Relaxed structures from a DFT study of the intrinsic stacking fault on (111) in a random fcc Au0.75Pd0.25 alloy

They can include metastable forms and reference structures, such as a clean host or a free molecule. Learned potentials proposed many of the starting structures, and made any amorphous part.

The alloy (54 Au and 18 Pd atoms), relaxed in r2SCAN:
72
Lattice="8.6319 -4.9836 0 0 9.9673 0 -1.4387 0.8306 14.1398" pbc="T T T"
Au 5.762 -3.301 1.186
Au 4.297 -0.806 1.192
Au 7.205 -0.808 1.182
Au -0.043 1.637 1.203
Au 2.878 1.645 1.189
Pd 5.774 1.675 1.179
Pd 7.181 4.148 1.18
Au 1.45 4.162 1.171
Au 4.34 4.154 1.173
Pd -0.008 6.648 1.199
Au 2.829 6.648 1.151
Au 1.374 9.113 1.205
Pd 2.875 -0.006 3.535
Au 5.762 0.015 3.523
Au 1.413 2.445 3.542
Au 4.323 2.484 3.533
Au 7.218 2.532 3.498
Au 0.016 4.997 3.547
Au 5.795 5.017 3.529
Pd -0.006 9.962 3.544
Au 4.305 -2.46 3.561
Pd 7.197 -2.474 3.552
Au 2.875 5 3.564
Au 1.437 7.517 3.597
Au 1.442 0.757 5.844
Au 5.77 -1.673 5.888
Au 4.3 0.8 5.874
Au 7.23 0.854 5.885
Au 0.026 3.336 5.9
Au 2.864 3.345 5.91
Au 5.782 3.33 5.906
Pd 1.449 5.836 5.91
Au 4.281 5.847 5.926
Au 7.222 5.789 5.879
Pd 0.002 8.293 5.886
Pd 2.871 8.286 5.903
Au 4.3 -0.871 8.226
Au -0.002 1.641 8.245
Au 2.868 1.673 8.232
Pd 7.194 4.131 8.241
Pd 1.444 4.168 8.239
Au 0.03 6.645 8.22
Au 1.421 9.096 8.201
Au 7.218 -0.853 8.262
Au 5.781 1.665 8.26
Au 4.319 4.171 8.265
Pd 2.873 6.639 8.251
Au 5.771 6.601 8.282
Pd 7.193 -2.502 10.597
Au 2.865 -0.004 10.58
Au 5.778 -0.023 10.617
Au 1.414 2.502 10.574
Au 4.356 2.505 10.609
Pd 7.195 2.486 10.582
Au 0.003 4.992 10.588
Au 2.876 4.998 10.577
Pd 5.752 4.963 10.594
Au 1.409 7.473 10.606
Au 4.352 7.453 10.599
Au -0.077 9.933 10.578
Au 7.159 -4.131 12.933
Au 1.4 0.808 12.939
Au -0.046 3.342 12.939
Pd 1.455 5.804 12.941
Au 4.332 5.815 12.95
Pd -0.002 8.321 12.943
Au 2.863 8.281 12.947
Pd 5.748 -1.633 12.959
Au 4.322 0.833 12.97
Au 7.232 0.892 12.956
Au 2.872 3.318 12.962
Au 5.803 3.337 12.98

The alloy (54 Au and 18 Pd atoms), relaxed in r2SCAN:
72
Lattice="8.6319 -4.9836 0 0 9.9673 0 0 -1.6612 14.145" pbc="T T T"
Au 8.602 -1.608 1.147
Pd 1.418 5.841 1.143
Au 7.207 -4.171 1.163
Au 2.81 -1.709 1.179
Au 5.738 -1.666 1.163
Au 1.407 0.816 1.183
Au 4.305 0.835 1.171
Pd 7.186 0.843 1.158
Au 5.786 3.305 1.157
Au 2.841 3.37 1.15
Au 4.276 5.808 1.166
Pd 0.007 8.293 1.151
Pd 4.33 -2.477 3.526
Au 7.215 -2.486 3.531
Pd 0.007 -0.002 3.544
Au 2.862 -0.049 3.536
Au 5.771 0.017 3.529
Au 1.452 2.497 3.55
Au 7.23 2.542 3.499
Au 0.03 5.054 3.508
Pd 1.427 7.489 3.528
Au 4.298 2.525 3.558
Au 5.745 5.029 3.555
Au 2.866 5.063 3.582
Au 2.88 -1.733 5.848
Au 7.212 -4.166 5.895
Au 5.741 -1.686 5.878
Au 1.463 0.844 5.905
Au 7.219 0.844 5.913
Au 4.299 0.859 5.913
Au 0.04 3.353 5.896
Pd 2.887 3.353 5.916
Au 5.719 3.358 5.925
Pd 1.442 5.807 5.899
Pd 4.312 5.799 5.906
Au 0.027 8.277 5.884
Au 5.743 -3.363 8.229
Au 1.438 -0.855 8.247
Au 4.309 -0.82 8.233
Pd 2.883 1.676 8.243
Au 1.47 4.153 8.231
Au 2.863 6.605 8.207
Au 7.222 -0.829 8.269
Au 0.027 1.636 8.269
Au 5.757 1.679 8.267
Pd 4.312 4.147 8.255
Au 7.211 4.106 8.286
Pd 0.001 6.619 8.254
Au 4.31 -2.497 10.585
Au 7.222 -2.52 10.626
Pd 0.002 -0.021 10.603
Au 2.852 0.001 10.575
Au 5.792 0.008 10.611
Au 1.443 2.493 10.595
Au 4.311 2.504 10.577
Pd 7.191 2.469 10.6
Pd 0.007 4.969 10.596
Au 2.854 4.98 10.612
Au 5.792 4.961 10.603
Au 1.368 7.433 10.585
Pd 7.19 -4.154 12.949
Au 2.853 -1.686 12.943
Au 1.398 0.837 12.931
Au 4.298 0.842 12.944
Au 7.251 0.829 12.944
Pd 2.869 3.328 12.937
Au 5.75 3.325 12.937
Au 8.613 3.318 12.926
Pd 1.442 5.815 12.944
Au 4.297 5.794 12.948
Au 5.782 -1.672 12.967
Au 0.041 3.363 12.965

The alloy (54 Au and 18 Pd atoms), relaxed in r2SCAN:
72
Lattice="8.6319 -4.9836 0 0 9.9673 0 1.4387 0.8306 14.1451" pbc="T T T"
Pd 7.205 0.841 1.147
Au 2.86 3.349 1.135
Pd 8.633 3.326 1.126
Pd 1.434 5.839 1.128
Au 4.279 5.81 1.147
Au 5.738 -1.649 1.167
Au 8.612 -1.62 1.156
Au 1.397 0.818 1.192
Au 4.313 0.82 1.172
Au 5.797 3.305 1.152
Au 7.191 5.832 1.157
Au 2.812 8.296 1.173
Au 8.649 1.692 3.437
Pd 8.624 -3.294 3.52
Pd 4.293 -0.827 3.52
Au 7.154 -0.819 3.523
Au 2.844 1.643 3.522
Au 5.755 1.66 3.505
Au 1.429 4.175 3.494
Au 4.331 4.182 3.535
Au 7.263 4.189 3.504
Au 2.885 6.696 3.54
Pd 1.452 9.142 3.516
Au 5.745 6.683 3.557
Pd 5.732 -1.667 5.896
Au 8.632 -1.682 5.876
Au 1.435 0.784 5.881
Au 4.323 0.768 5.859
Au 7.21 0.822 5.888
Au 2.91 3.332 5.911
Au 8.683 3.322 5.886
Au 5.755 3.353 5.904
Au 1.485 5.825 5.887
Pd 4.326 5.832 5.917
Au 7.155 5.854 5.904
Pd 2.892 8.298 5.887
Au 4.302 -0.872 8.218
Au 7.177 -0.87 8.235
Au 5.745 1.676 8.243
Au 2.912 6.643 8.236
Au 8.644 -3.368 8.288
Au 2.869 1.636 8.257
Au 8.665 1.668 8.272
Au 1.457 4.128 8.27
Pd 4.323 4.163 8.255
Au 7.201 4.172 8.261
Pd 5.753 6.639 8.259
Pd 1.443 9.11 8.26
Au 7.23 -2.51 10.609
Au 2.805 -0.042 10.592
Au 5.748 -0.002 10.595
Au 8.661 -0.027 10.632
Pd 1.436 2.473 10.61
Au 4.289 2.491 10.584
Au 7.232 2.5 10.612
Au 2.882 4.983 10.598
Au 5.753 4.996 10.577
Pd 8.629 4.963 10.602
Pd 1.447 7.46 10.603
Au 4.293 7.47 10.621
Au 1.418 0.831 12.931
Au 2.834 3.329 12.938
Au 5.74 3.332 12.945
Au 8.689 3.321 12.944
Pd 4.31 5.817 12.942
Au 7.191 5.816 12.936
Au 5.734 -1.678 12.955
Pd 8.626 -1.656 12.966
Au 4.288 0.812 12.951
Au 7.22 0.823 12.974
Au 1.48 5.851 12.971
Pd 2.882 8.307 12.952

The alloy (54 Au and 18 Pd atoms), relaxed in r2SCAN:
72
Lattice="8.6319 -4.9836 0 0 9.9673 0 -1.4387 0.8306 14.1418" pbc="T T T"
Au 2.855 3.346 1.141
Pd 0 8.307 1.14
Au 7.191 -4.134 1.153
Au 5.743 -1.644 1.167
Au 1.398 0.816 1.193
Au 4.315 0.821 1.175
Pd 7.205 0.847 1.158
Au 5.791 3.308 1.153
Au -0.014 3.364 1.16
Pd 1.431 5.839 1.155
Au 4.272 5.812 1.158
Au 2.815 8.291 1.188
Au 5.741 -3.289 3.528
Pd 4.307 -0.835 3.507
Au 7.194 -0.808 3.502
Au 2.843 1.622 3.515
Pd -0.007 1.69 3.508
Au 5.757 1.651 3.503
Au 1.446 4.179 3.507
Au 4.308 4.165 3.527
Au 7.234 4.188 3.484
Au 0.023 6.689 3.461
Pd 1.43 9.137 3.497
Au 2.869 6.69 3.564
Au 2.874 -0.078 5.827
Au 0.024 -0.012 5.841
Au 7.192 -2.494 5.865
Au 5.733 -0.032 5.862
Au 1.443 2.523 5.873
Au 4.307 2.498 5.875
Au 7.223 2.5 5.879
Au 0.053 5.014 5.884
Pd 2.883 5.009 5.885
Au 5.749 4.99 5.889
Pd 4.309 7.441 5.884
Pd 1.458 7.461 5.868
Au 4.311 -0.872 8.224
Au 2.879 1.66 8.234
Pd 1.46 4.15 8.243
Au 4.298 4.183 8.24
Pd 2.876 6.638 8.233
Au 1.425 9.097 8.225
Au 7.229 -0.858 8.261
Au -0.009 1.634 8.254
Au 5.794 1.67 8.268
Pd 7.181 4.137 8.256
Au 0.037 6.646 8.251
Au 5.751 6.616 8.27
Au 4.353 -2.507 10.607
Pd 7.192 -2.51 10.613
Au 2.878 0 10.599
Au 5.79 -0.023 10.633
Au 1.413 2.488 10.587
Au 4.359 2.508 10.607
Pd 7.204 2.479 10.619
Au 0.009 4.981 10.605
Au 2.875 5 10.579
Pd 5.749 4.968 10.602
Au 1.421 7.47 10.633
Au -0.073 9.924 10.602
Au -0.042 3.329 12.941
Au 2.864 3.333 12.944
Au 5.811 3.325 12.948
Au 4.312 5.821 12.936
Au 7.172 5.815 12.934
Pd 5.75 -1.653 12.963
Au 1.413 0.809 12.955
Au 4.347 0.829 12.972
Au 7.238 0.871 12.981
Pd 1.432 5.818 12.954
Pd 0.006 8.307 12.968
Au 2.859 8.292 12.96

The alloy (54 Au and 18 Pd atoms), relaxed in r2SCAN:
72
Lattice="8.6319 -4.9836 0 0 9.9673 0 0 -1.6612 14.1437" pbc="T T T"
Au 2.857 3.347 1.147
Pd 8.63 3.325 1.146
Au 7.195 -4.132 1.162
Au 2.814 -1.673 1.194
Au 5.743 -1.644 1.164
Au 8.621 -1.619 1.161
Au 1.401 0.817 1.198
Au 4.317 0.821 1.177
Pd 7.202 0.848 1.157
Au 5.792 3.31 1.163
Pd 1.43 5.84 1.159
Au 4.272 5.813 1.164
Au 5.746 -3.289 3.53
Pd 8.631 -3.291 3.517
Pd 1.431 -0.828 3.507
Pd 4.312 -0.833 3.508
Au 7.193 -0.809 3.498
Au 2.849 1.622 3.519
Au 5.757 1.654 3.512
Au 1.448 4.176 3.511
Au 4.31 4.162 3.537
Au 7.234 4.191 3.496
Au 0.021 6.691 3.457
Au 2.872 6.691 3.564
Au 2.88 -0.073 5.822
Au 0.032 -0.024 5.839
Pd 1.442 7.463 5.844
Pd 4.315 -2.515 5.868
Au 7.207 -2.501 5.86
Au 5.739 -0.028 5.853
Au 1.457 2.51 5.873
Au 4.297 2.512 5.888
Au 7.222 2.498 5.876
Au 0.033 5.014 5.855
Pd 2.885 5.005 5.869
Au 5.72 5.01 5.893
Au 7.215 -4.197 8.243
Au 2.866 -1.72 8.175
Au 5.741 -1.708 8.209
Au 1.43 0.806 8.23
Au 4.299 0.83 8.219
Au 0.019 3.338 8.249
Pd 2.883 3.33 8.221
Au 1.48 5.8 8.201
Pd 4.322 5.778 8.23
Pd 0.013 8.29 8.211
Au 7.229 0.851 8.268
Au 5.762 3.319 8.25
Au 4.311 -2.515 10.574
Au 7.242 -2.514 10.631
Pd 0.004 -0.023 10.599
Au 2.855 -0.042 10.588
Au 5.793 0.009 10.598
Au 1.457 2.491 10.597
Au 4.305 2.505 10.596
Pd 7.176 2.503 10.599
Pd 0.003 4.975 10.618
Au 2.846 4.979 10.606
Au 5.794 4.99 10.615
Au 1.351 7.447 10.584
Au 1.399 0.838 12.942
Au 8.614 3.325 12.942
Pd 7.193 -4.145 12.973
Au 2.855 -1.688 12.959
Au 5.783 -1.665 12.97
Au 4.303 0.841 12.953
Au 7.246 0.839 12.954
Pd 2.865 3.331 12.966
Au 5.75 3.333 12.95
Au 0.043 3.366 12.985
Pd 1.443 5.819 12.975
Au 4.291 5.798 12.961

The alloy (54 Au and 18 Pd atoms), relaxed in r2SCAN:
72
Lattice="8.6319 -4.9836 0 0 9.9673 0 1.4387 0.8306 14.1435" pbc="T T T"
Au 5.744 -1.645 1.164
Au 8.621 -1.627 1.169
Au 1.399 0.807 1.207
Au 4.32 0.821 1.173
Pd 7.203 0.843 1.169
Au 2.863 3.346 1.154
Au 5.792 3.313 1.165
Pd 8.625 3.316 1.159
Pd 1.426 5.831 1.173
Au 4.274 5.813 1.164
Au 7.189 5.831 1.165
Au 2.809 8.286 1.194
Pd 8.63 -3.296 3.525
Pd 4.311 -0.834 3.506
Au 7.192 -0.812 3.502
Au 2.85 1.621 3.52
Au 5.755 1.654 3.512
Au 8.652 1.704 3.469
Au 1.448 4.173 3.517
Au 4.311 4.165 3.541
Au 7.233 4.191 3.504
Au 5.744 6.679 3.537
Pd 1.43 9.135 3.516
Au 2.87 6.688 3.571
Au 2.88 -0.069 5.821
Au 8.662 4.962 5.849
Au 7.207 -2.499 5.866
Au 5.736 -0.026 5.852
Au 8.67 0.028 5.862
Au 1.461 2.512 5.874
Au 4.302 2.515 5.889
Au 7.221 2.501 5.879
Pd 2.887 5.007 5.882
Au 5.721 5.017 5.899
Pd 1.442 7.465 5.859
Pd 4.31 7.46 5.872
Au 5.737 -1.697 8.206
Au 8.657 -1.677 8.238
Au 1.436 0.816 8.218
Au 4.307 0.841 8.215
Au 7.225 0.839 8.237
Pd 2.885 3.341 8.212
Au 5.762 3.339 8.241
Pd 8.641 3.304 8.208
Au 1.477 5.815 8.203
Pd 4.312 5.807 8.215
Au 2.864 8.267 8.175
Au 7.212 5.772 8.252
Pd 8.624 -3.33 10.582
Au 7.21 -0.858 10.604
Au 4.284 -0.836 10.589
Au 2.851 1.679 10.557
Au 5.796 1.663 10.593
Pd 8.65 1.651 10.566
Au 1.418 4.149 10.592
Pd 7.211 4.128 10.577
Au 4.318 4.165 10.561
Au 2.88 6.647 10.599
Au 5.762 6.603 10.572
Au 1.383 9.111 10.561
Au 1.427 0.816 12.947
Au 8.654 3.307 12.948
Au 5.756 3.354 12.935
Au 7.195 5.827 12.914
Au 5.73 -1.675 12.958
Pd 8.637 -1.673 12.962
Au 4.306 0.815 12.96
Au 7.244 0.821 12.954
Au 2.864 3.332 12.955
Au 1.469 5.842 12.976
Pd 4.302 5.828 12.96
Pd 2.867 8.306 12.968
